Relaxed structures: R-3m PtCoO2(0001) on P213 RuSi(100)

10 cells of PtCoO2(0001) on 3 of RuSi(100), with [10-10] along [010]; the film is strained by +0.2% and −3.6% in the plane and +0.8% along its normal. The learned potential PET-MAD placed the film on the substrate, for up to three pairs of terminations. DFT then relaxed up to 6 Å on each side of the interface, with the rest of the substrate held and the rest of the film rigid, and the same atoms of each slab alone.

The interface (20 Co, 40 O, 20 Pt, 60 Ru and 60 Si atoms), relaxed in r2SCAN+rVV10:
200
Lattice="4.7012 0 0 0 14.1035 0 0 0 48" pbc="T T F"
Ru 0.489 2.013 7.122
Ru 0.489 6.714 7.122
Ru 0.489 11.415 7.122
Si 2.884 2.802 7.153
Si 2.884 7.503 7.153
Si 2.884 12.204 7.153
Si 0.423 4.338 7.849
Si 0.423 9.039 7.849
Si 0.423 13.74 7.849
Ru 2.851 0.481 8.004
Ru 2.851 5.182 8.004
Ru 2.851 9.883 8.004
Si 4.277 1.938 9.343
Ru 1.84 2.915 9.337
Si 4.277 6.639 9.343
Ru 1.84 7.616 9.337
Si 4.277 11.34 9.343
Ru 1.84 12.317 9.337
Si 1.954 0.434 10.217
Si 1.954 5.135 10.217
Si 1.954 9.836 10.217
Ru 4.151 4.15 10.356
Ru 4.151 8.851 10.356
Ru 4.151 13.552 10.356
Ru 0.548 1.786 11.575
Ru 0.548 6.488 11.575
Ru 0.548 11.189 11.575
Si 2.766 2.766 11.728
Si 2.766 7.467 11.728
Si 2.766 12.168 11.728
Si 0.413 4.288 12.548
Si 0.413 8.99 12.548
Si 0.413 13.691 12.548
Ru 2.915 0.565 12.7
Ru 2.915 5.266 12.7
Ru 2.915 9.967 12.7
Ru 1.786 2.915 13.921
Ru 1.786 7.617 13.921
Ru 1.786 12.318 13.921
Si 4.288 1.938 14.073
Si 4.288 6.639 14.073
Si 4.288 11.34 14.073
Si 1.938 0.413 14.898
Si 1.938 5.114 14.898
Si 1.938 9.815 14.898
Ru 4.136 4.136 15.05
Ru 4.136 8.838 15.05
Ru 4.136 13.539 15.05
Ru 0.565 1.786 16.271
Ru 0.565 6.487 16.271
Ru 0.565 11.188 16.271
Si 2.763 2.763 16.423
Si 2.763 7.465 16.423
Si 2.763 12.166 16.423
Si 0.413 4.288 17.249
Si 0.413 8.99 17.249
Si 0.413 13.691 17.249
Ru 2.915 0.565 17.401
Ru 2.915 5.266 17.401
Ru 2.915 9.967 17.401
Ru 1.786 2.915 18.622
Ru 1.786 7.617 18.622
Ru 1.786 12.318 18.622
Si 4.288 1.938 18.774
Si 4.288 6.639 18.774
Si 4.288 11.34 18.774
Si 1.938 0.413 19.599
Si 1.938 5.114 19.599
Si 1.938 9.815 19.599
Ru 4.136 4.136 19.751
Ru 4.136 8.838 19.751
Ru 4.136 13.539 19.751
Ru 0.565 1.786 20.972
Ru 0.565 6.487 20.972
Ru 0.565 11.188 20.972
Si 2.763 2.763 21.125
Si 2.763 7.465 21.125
Si 2.763 12.166 21.125
Si 0.413 4.288 21.95
Si 0.413 8.99 21.95
Si 0.413 13.691 21.95
Ru 2.915 0.565 22.102
Ru 2.915 5.266 22.102
Ru 2.915 9.967 22.102
Ru 1.786 2.915 23.323
Ru 1.786 7.617 23.323
Ru 1.786 12.318 23.323
Si 4.288 1.938 23.475
Si 4.288 6.639 23.475
Si 4.288 11.34 23.475
Si 1.919 0.415 24.302
Si 1.937 5.125 24.306
Si 1.937 9.806 24.308
Ru 4.136 4.141 24.433
Ru 4.138 8.827 24.437
Ru 4.133 13.533 24.442
Ru 0.568 11.18 25.649
Ru 0.539 1.807 25.672
Ru 0.582 6.492 25.663
Si 2.747 2.807 25.825
Si 2.771 12.155 25.827
Si 2.786 7.478 25.878
Si 0.44 4.294 26.622
Si 0.468 8.973 26.61
Si 0.409 13.672 26.638
Ru 2.833 0.58 26.706
Ru 2.91 5.277 26.777
Ru 2.898 9.956 26.752
Ru 1.816 2.902 28.035
Ru 1.804 12.237 28.001
Si 4.278 1.849 28.111
Ru 1.773 7.544 28.068
Si 4.272 11.262 28.369
Si 4.209 6.532 28.56
Si 1.835 0.355 28.938
Ru 4.2 4.108 28.904
Ru 4.287 8.91 28.881
Ru 4.174 13.572 28.886
Si 1.773 5.164 28.954
Si 1.914 9.877 29.012
Pt 0.486 1.816 30.355
Pt 2.923 11.69 30.708
Pt 2.957 5.988 30.809
Pt 2.834 3.171 30.949
Pt 0.539 7.457 30.883
Pt 2.92 0.383 31.022
Pt 2.901 8.881 31.038
Pt 0.534 10.226 30.974
Pt 0.589 4.626 31.093
Pt 0.605 13.087 31.057
O 2.927 0.401 33.113
O 0.583 1.799 33.089
O 2.927 3.201 33.071
O 0.596 4.63 33.128
O 2.94 6.046 33.083
O 0.594 7.432 33.077
O 2.912 8.844 33.113
O 0.587 10.291 33.092
O 2.938 11.681 33.074
O 0.597 13.077 33.129
Co 4.529 0.406 34.077
Co 2.155 1.802 34.07
Co 4.522 3.195 34.063
Co 2.182 4.627 34.073
Co 4.521 6.04 34.075
Co 2.168 7.437 34.077
Co 4.523 8.853 34.066
Co 2.172 10.275 34.071
Co 4.515 11.677 34.077
Co 2.179 13.081 34.084
O 1.408 0.395 35.071
O 3.756 1.806 35.062
O 1.404 3.216 35.062
O 3.761 4.623 35.063
O 1.41 6.027 35.067
O 3.761 7.449 35.063
O 1.401 8.858 35.062
O 3.757 10.259 35.062
O 1.408 11.675 35.067
O 3.763 13.087 35.071
Pt 1.406 0.394 37.068
Pt 3.756 1.804 37.068
Pt 1.406 3.215 37.068
Pt 3.756 4.625 37.068
Pt 1.406 6.035 37.068
Pt 3.756 7.446 37.068
Pt 1.406 8.856 37.068
Pt 3.756 10.267 37.068
Pt 1.406 11.677 37.068
Pt 3.756 13.087 37.068
O 1.406 0.397 39.037
O 3.757 1.807 39.037
O 1.406 3.218 39.037
O 3.757 4.628 39.037
O 1.406 6.038 39.037
O 3.757 7.449 39.037
O 1.406 8.859 39.037
O 3.757 10.27 39.037
O 1.406 11.68 39.037
O 3.757 13.09 39.037
Co 2.995 0.398 40.059
Co 0.644 1.808 40.059
Co 2.995 3.219 40.059
Co 0.644 4.629 40.059
Co 2.995 6.039 40.059
Co 0.644 7.45 40.059
Co 2.995 8.86 40.059
Co 0.644 10.27 40.059
Co 2.995 11.681 40.059
Co 0.644 13.091 40.059
O 4.575 0.398 40.951
O 2.224 1.809 40.951
O 4.575 3.219 40.951
O 2.224 4.63 40.951
O 4.575 6.04 40.951
O 2.224 7.45 40.951
O 4.575 8.861 40.951
O 2.224 10.271 40.951
O 4.575 11.681 40.951
O 2.224 13.092 40.951

The strained slab of R-3m PtCoO2(0001) alone (20 Co, 40 O and 20 Pt atoms), relaxed in r2SCAN+rVV10:
80
Lattice="4.7012 0 0 0 14.1035 0 0 0 23.04" pbc="T T F"
Pt 2.958 0.39 6.572
Pt 0.608 1.8 6.572
Pt 2.958 3.211 6.572
Pt 0.608 4.621 6.572
Pt 2.958 6.032 6.572
Pt 0.608 7.442 6.572
Pt 2.958 8.852 6.572
Pt 0.608 10.263 6.572
Pt 2.958 11.673 6.572
Pt 0.608 13.083 6.572
O 2.939 0.388 8.635
O 0.588 1.798 8.635
O 2.939 3.208 8.635
O 0.588 4.619 8.635
O 2.939 6.029 8.635
O 0.588 7.44 8.635
O 2.939 8.85 8.635
O 0.588 10.26 8.635
O 2.939 11.67 8.635
O 0.588 13.081 8.635
Co 4.525 0.388 9.619
Co 2.174 1.798 9.619
Co 4.525 3.208 9.619
Co 2.174 4.619 9.619
Co 4.525 6.029 9.619
Co 2.174 7.439 9.619
Co 4.525 8.85 9.619
Co 2.174 10.26 9.619
Co 4.525 11.67 9.619
Co 2.174 13.081 9.619
O 1.411 0.388 10.613
O 3.76 1.798 10.613
O 1.411 3.208 10.613
O 3.76 4.619 10.613
O 1.411 6.029 10.613
O 3.761 7.439 10.613
O 1.41 8.85 10.613
O 3.76 10.26 10.613
O 1.411 11.67 10.613
O 3.761 13.081 10.613
Pt 1.408 0.389 12.62
Pt 3.758 1.8 12.62
Pt 1.408 3.21 12.62
Pt 3.758 4.62 12.62
Pt 1.408 6.031 12.62
Pt 3.758 7.441 12.62
Pt 1.408 8.851 12.62
Pt 3.758 10.262 12.62
Pt 1.408 11.672 12.62
Pt 3.758 13.082 12.62
O 1.409 0.392 14.589
O 3.759 1.803 14.589
O 1.409 3.213 14.589
O 3.759 4.623 14.589
O 1.409 6.034 14.589
O 3.759 7.444 14.589
O 1.409 8.854 14.589
O 3.759 10.265 14.589
O 1.409 11.675 14.589
O 3.759 13.085 14.589
Co 2.997 0.393 15.611
Co 0.646 1.803 15.611
Co 2.997 3.214 15.611
Co 0.646 4.624 15.611
Co 2.997 6.034 15.611
Co 0.646 7.445 15.611
Co 2.997 8.855 15.611
Co 0.646 10.265 15.611
Co 2.997 11.676 15.611
Co 0.646 13.086 15.611
O 4.577 0.394 16.503
O 2.227 1.804 16.503
O 4.577 3.214 16.503
O 2.227 4.625 16.503
O 4.577 6.035 16.503
O 2.227 7.446 16.503
O 4.577 8.856 16.503
O 2.227 10.266 16.503
O 4.577 11.677 16.503
O 2.227 13.087 16.503
